Relaxed structures: Pb(111) on BaO(001) (rock salt structure)

The metal film is strained to fit the substrate, and the learned potential PET-MAD placed it. DFT then relaxed the substrate's upper half and the film's two nearest planes, with the rest of the film rigid.

The substrate's slab alone (24 Ba and 24 O atoms), relaxed in r2SCAN+rVV10:
48
Lattice="3.9016 7.8033 0 -11.7049 7.8033 0 0 0 28.9475" pbc="T T F"
Ba -1.952 1.947 5.5
Ba -5.854 5.848 5.5
Ba -1.952 5.848 5.5
Ba 1.949 5.848 5.5
Ba -9.756 9.75 5.5
Ba -5.854 9.75 5.5
Ba -1.952 9.75 5.5
Ba -5.854 13.652 5.5
O -3.928 3.886 5.596
O -0.027 3.886 5.596
O -7.83 7.787 5.596
O -3.928 7.787 5.596
O -0.027 7.787 5.596
O 3.875 7.787 5.596
O -7.83 11.689 5.596
O -3.928 11.689 5.596
Ba 0 0 8.231
O -1.951 1.951 8.231
Ba -3.902 3.902 8.231
Ba 0 3.902 8.231
O -5.853 5.852 8.231
O -1.951 5.852 8.231
O 1.951 5.852 8.231
Ba -7.803 7.803 8.231
Ba -3.902 7.803 8.231
Ba 0 7.803 8.231
O -9.754 9.754 8.231
O -5.853 9.754 8.231
O -1.951 9.754 8.231
Ba -7.803 11.705 8.231
Ba -3.902 11.705 8.231
O -5.853 13.656 8.231
O -3.905 3.917 10.86
O -0.002 3.883 10.86
O -7.815 7.803 10.868
O -3.926 7.819 10.858
O -0.004 7.801 10.86
O -7.838 11.732 10.865
O -3.878 11.674 10.866
O -7.794 15.587 10.859
Ba -1.964 1.942 10.952
Ba -5.846 5.843 10.961
Ba 1.963 5.839 10.961
Ba -1.939 5.853 10.952
Ba -5.851 9.742 10.961
Ba -9.762 9.758 10.963
Ba -1.963 9.759 10.96
Ba -5.857 13.671 10.961

The strained film alone (48 Pb atoms), relaxed in r2SCAN+rVV10:
48
Lattice="3.9016 7.8033 0 -11.7049 7.8033 0 0 0 28.9475" pbc="T T F"
Pb -1.768 3.853 14.533
Pb 1.487 5.162 14.533
Pb -4.65 5.809 14.536
Pb -1.422 7.105 14.53
Pb -7.652 7.75 14.547
Pb 1.809 8.41 14.538
Pb -4.39 9.063 14.547
Pb -10.541 9.711 14.528
Pb -1.125 10.358 14.539
Pb -6.954 14.258 14.542
Pb -7.268 10.999 14.568
Pb -4.081 12.312 14.551
Pb -0.789 2.1 17.298
Pb -3.716 4.05 17.297
Pb -0.469 5.35 17.295
Pb -6.632 6 17.307
Pb 2.781 6.657 17.301
Pb -3.389 7.298 17.296
Pb -9.569 7.963 17.298
Pb -0.145 8.603 17.296
Pb -6.304 9.259 17.347
Pb -3.066 10.547 17.305
Pb -9.24 11.21 17.28
Pb -5.996 12.517 17.318
Pb -2.711 2.364 20.359
Pb 0.54 3.665 20.359
Pb -5.637 4.315 20.359
Pb -2.386 5.616 20.359
Pb -8.563 6.266 20.359
Pb 0.865 6.916 20.359
Pb -5.312 7.567 20.359
Pb -11.49 8.217 20.359
Pb -2.061 8.867 20.359
Pb -8.238 9.517 20.359
Pb -4.987 10.818 20.359
Pb -7.913 12.769 20.359
Pb -1.519 3.882 23.219
Pb 1.732 5.182 23.219
Pb -4.445 5.833 23.219
Pb -1.194 7.133 23.219
Pb -7.371 7.783 23.219
Pb 2.057 8.434 23.219
Pb -4.12 9.084 23.219
Pb -10.298 9.734 23.219
Pb -0.869 10.384 23.219
Pb -7.046 11.035 23.219
Pb -3.795 12.335 23.219
Pb -6.721 14.286 23.219

The substrate's slab alone (24 Ba and 24 O atoms), relaxed in r2SCAN+rVV10:
48
Lattice="3.9016 7.8033 0 -11.7049 7.8033 0 0 0 28.9475" pbc="T T F"
Ba -1.952 1.947 5.5
Ba -5.854 5.848 5.5
Ba -1.952 5.848 5.5
Ba 1.949 5.848 5.5
Ba -9.756 9.75 5.5
Ba -5.854 9.75 5.5
Ba -1.952 9.75 5.5
Ba -5.854 13.652 5.5
O -3.928 3.886 5.596
O -0.027 3.886 5.596
O -7.83 7.787 5.596
O -3.928 7.787 5.596
O -0.027 7.787 5.596
O 3.875 7.787 5.596
O -7.83 11.689 5.596
O -3.928 11.689 5.596
Ba 0 0 8.231
O -1.951 1.951 8.231
Ba -3.902 3.902 8.231
Ba 0 3.902 8.231
O -5.853 5.852 8.231
O -1.951 5.852 8.231
O 1.951 5.852 8.231
Ba -7.803 7.803 8.231
Ba -3.902 7.803 8.231
Ba 0 7.803 8.231
O -9.754 9.754 8.231
O -5.853 9.754 8.231
O -1.951 9.754 8.231
Ba -7.803 11.705 8.231
Ba -3.902 11.705 8.231
O -5.853 13.656 8.231
O -3.879 3.908 10.861
O 0.023 3.908 10.861
O -11.682 7.81 10.861
O -7.78 7.81 10.861
O -3.879 7.81 10.861
O 0.023 7.81 10.861
O -7.78 11.711 10.861
O -3.879 11.711 10.861
Ba -1.954 1.952 10.954
Ba -5.856 5.853 10.954
Ba -1.954 5.853 10.954
Ba 1.948 5.853 10.954
Ba -9.757 9.755 10.954
Ba -5.856 9.755 10.954
Ba -1.954 9.755 10.954
Ba -5.856 13.656 10.954

The strained film alone (48 Pb atoms), relaxed in r2SCAN+rVV10:
48
Lattice="3.9016 7.8033 0 -11.7049 7.8033 0 0 0 28.9475" pbc="T T F"
Pb 0.773 1.974 13.077
Pb -2.153 3.925 13.077
Pb 1.098 5.226 13.077
Pb -5.079 5.876 13.077
Pb -1.828 7.176 13.077
Pb -8.006 7.827 13.077
Pb 1.423 8.477 13.077
Pb -4.754 9.127 13.077
Pb -1.503 10.428 13.077
Pb -7.681 11.078 13.077
Pb -4.429 12.379 13.077
Pb -7.355 14.329 13.077
Pb -1.15 2.171 15.826
Pb -4.076 4.122 15.826
Pb -0.825 5.422 15.826
Pb -7.002 6.072 15.826
Pb 2.427 6.723 15.826
Pb -3.751 7.373 15.826
Pb -9.928 8.023 15.826
Pb -0.5 8.673 15.826
Pb -6.677 9.324 15.826
Pb -3.426 10.624 15.826
Pb -9.603 11.275 15.826
Pb -6.352 12.575 15.826
Pb -0.034 0.449 18.876
Pb -2.96 2.4 18.876
Pb 0.291 3.7 18.876
Pb -5.886 4.35 18.876
Pb -2.635 5.651 18.876
Pb -8.812 6.301 18.876
Pb 0.617 6.951 18.876
Pb -5.561 7.602 18.876
Pb -2.309 8.902 18.876
Pb -8.487 9.553 18.876
Pb -5.236 10.853 18.876
Pb -8.162 12.804 18.876
Pb -1.768 3.917 21.736
Pb 1.484 5.217 21.736
Pb -4.694 5.868 21.736
Pb -1.443 7.168 21.736
Pb -7.62 7.819 21.736
Pb 1.809 8.469 21.736
Pb -4.369 9.119 21.736
Pb -10.546 9.769 21.736
Pb -1.117 10.42 21.736
Pb -7.295 11.07 21.736
Pb -4.044 12.37 21.736
Pb -6.97 14.321 21.736
